Relaxed point defects in LiZn7Ti8N16 (P1)

Each is one defect in a periodic cell, named by the atoms that it adds and removes. Nearby atoms may have rearranged, and its site needn't be the most stable one. Unless it was free, the lattice is the bulk crystal's, which may come from another functional.

One interstitial H atom (HLiN16Ti8Zn7), relaxed in r2SCAN with the lattice free:
33
Lattice="3.2356 6.9705 0.0222 -3.2478 2.2303 6.6322 1.8735 -4.7642 6.6272" pbc="T T T"
N 0.354 1.343 2.164
Zn 3.487 4.504 2.611
N 1.758 5.573 2.69
Ti 1.911 1.802 3.192
Zn -0.988 0.449 3.424
Ti 0.611 4.716 4.003
N 1.342 -2.456 4.345
N 1.551 3.126 4.557
Ti 1.554 -0.704 5.166
N -0.105 0.259 5.258
N 0.325 5.939 5.469
Zn 3.217 3.572 5.64
Zn 0.292 2.175 5.838
N -1.452 3.183 6.043
N 4.113 1.901 6.427
Ti 1.875 6.434 6.504
Zn -0.983 5.039 6.759
N 2.479 -0.763 6.866
N 2.73 4.841 7.21
Ti -2.596 2.335 7.337
Ti 2.911 0.956 7.563
N 1.31 2.122 7.617
N -1.794 0.703 7.85
Zn 1.244 -1.723 8.195
H 0.617 1.623 8.171
Ti 1.599 3.916 8.433
N -0.061 4.82 8.583
Li -0.593 0.809 9.457
N 0.854 -0.559 9.814
N 2.438 3.823 10.145
N -0.584 2.478 10.6
Ti -0.385 -1.439 10.938
Zn 1.207 2.84 11.46
